Relaxed structures: Pm-3m LuPd(110) on Fm-3m LiBr(110)

4 cells of LuPd(110) on 3 of LiBr(110), with [001] along [1-1-2]; the film is strained by −1.9% and −1.9% in the plane and +2.1% along its normal. The learned potential PET-MAD placed the film on the substrate, for up to three pairs of terminations. DFT then relaxed up to 6 Å on each side of the interface, with the rest of the substrate held and the rest of the film rigid, and the same atoms of each slab alone.

The interface (30 Br, 30 Li, 20 Lu and 20 Pd atoms), relaxed in r2SCAN+rVV10:
100
Lattice="3.8478 5.4416 0 -7.6956 5.4416 0 0 0 43.2" pbc="T T F"
Br -5.763 5.436 6.688
Br -1.915 5.436 6.688
Br 1.933 5.436 6.688
Li -1.921 2.721 7.061
Li -5.769 8.163 7.061
Li -1.921 8.163 7.061
Li -7.684 5.448 8.46
Li -3.836 5.448 8.46
Li 0.011 5.448 8.46
Br -3.844 2.724 8.686
Br 0.003 2.724 8.686
Br -3.844 8.165 8.686
Br -5.772 5.437 10.57
Br -1.925 5.437 10.57
Br 1.923 5.437 10.57
Li -1.923 2.723 10.658
Li 1.925 2.723 10.658
Li -1.923 8.165 10.658
Li 0 0 12.481
Br -3.848 2.721 12.481
Br 0 2.721 12.481
Li -3.848 5.442 12.481
Li 0 5.442 12.481
Br -3.848 8.162 12.481
Li -1.924 2.721 14.404
Li 1.924 2.721 14.404
Br -5.772 5.442 14.404
Br -1.924 5.442 14.404
Br 1.924 5.442 14.404
Li -1.924 8.162 14.404
Li 0 0 16.328
Br -3.848 2.721 16.328
Br 0 2.721 16.328
Li -3.848 5.442 16.328
Li 0 5.442 16.328
Br -3.848 8.162 16.328
Li -1.924 2.721 18.252
Li 1.924 2.721 18.252
Br -5.772 5.442 18.252
Br -1.924 5.442 18.252
Br 1.924 5.442 18.252
Li -1.924 8.162 18.252
Br -0.016 2.715 20.142
Li -7.692 5.441 20.105
Br -3.825 8.167 20.143
Br -3.844 2.72 20.183
Li -3.749 5.435 20.231
Li -0.09 5.448 20.231
Br -5.674 5.438 22.036
Br 1.841 5.455 22.035
Li -5.764 8.167 21.999
Li -1.954 2.76 22.149
Br -1.918 5.447 22.227
Li -1.878 8.133 22.156
Li 0.008 0.012 23.537
Br 0.09 2.495 23.866
Br -3.921 8.409 23.87
Br -3.832 2.739 24.098
Li 0.44 5.089 24.288
Li -4.267 5.798 24.293
Lu 0.813 1.528 26.606
Lu -2.716 3.995 26.614
Lu -1.067 6.939 26.611
Lu -4.6 9.408 26.609
Pd -5.671 4.308 26.902
Pd 0.117 4.285 26.902
Pd -3.901 6.65 26.9
Pd 1.887 6.629 26.906
Pd -3.816 2.747 28.957
Pd -1.889 5.468 29.021
Pd -5.74 8.188 28.991
Pd -7.662 5.468 29.052
Lu -0.938 2.746 29.152
Lu -4.781 5.471 29.152
Lu 1 5.464 29.154
Lu -2.844 8.189 29.151
Pd -1.89 1.386 31.549
Pd -5.738 4.107 31.549
Lu -2.852 4.107 31.549
Pd 0.034 4.107 31.549
Lu -6.7 6.827 31.549
Pd -3.814 6.828 31.549
Lu -0.928 6.828 31.549
Lu -4.776 9.548 31.549
Lu -0.929 2.747 33.942
Lu -4.777 5.468 33.942
Lu 0.995 5.468 33.942
Lu -2.853 8.189 33.942
Pd -3.813 2.748 34.099
Pd -7.66 5.469 34.099
Pd -1.889 5.469 34.099
Pd -5.737 8.19 34.099
Pd -1.891 1.395 36.204
Pd -5.739 4.115 36.204
Pd 0.033 4.115 36.204
Pd -3.815 6.836 36.204
Lu -2.848 4.114 36.498
Lu -6.696 6.835 36.498
Lu -0.924 6.835 36.498
Lu -4.772 9.555 36.498

The strained slab of Pm-3m LuPd(110) alone (20 Lu and 20 Pd atoms), relaxed in r2SCAN+rVV10:
40
Lattice="3.8478 5.4416 0 -7.6956 5.4416 0 0 0 23.04" pbc="T T F"
Lu -2.836 4.114 6.619
Lu -6.686 6.837 6.619
Lu -0.915 6.837 6.619
Lu -4.76 9.556 6.619
Pd -1.878 1.393 6.896
Pd -5.723 4.117 6.896
Pd 0.049 4.117 6.896
Pd -3.802 6.835 6.896
Pd -3.8 2.754 8.992
Pd -7.648 5.474 8.988
Pd -1.877 5.474 8.988
Pd -5.724 8.195 8.991
Lu -0.914 2.753 9.119
Lu -4.763 5.474 9.12
Lu 1.009 5.474 9.12
Lu -2.838 8.195 9.119
Pd -1.877 1.392 11.522
Pd -5.725 4.113 11.522
Lu -2.839 4.113 11.522
Pd 0.047 4.113 11.522
Lu -6.686 6.834 11.522
Pd -3.801 6.834 11.522
Lu -0.915 6.834 11.522
Lu -4.763 9.555 11.522
Lu -0.916 2.753 13.915
Lu -4.763 5.474 13.915
Lu 1.008 5.474 13.915
Lu -2.84 8.195 13.915
Pd -3.799 2.755 14.072
Pd -7.647 5.475 14.072
Pd -1.875 5.475 14.072
Pd -5.723 8.196 14.072
Pd -1.878 1.401 16.177
Pd -5.725 4.122 16.177
Pd 0.046 4.122 16.177
Pd -3.802 6.842 16.177
Lu -2.835 4.12 16.47
Lu -6.683 6.841 16.47
Lu -0.911 6.841 16.47
Lu -4.759 9.562 16.47
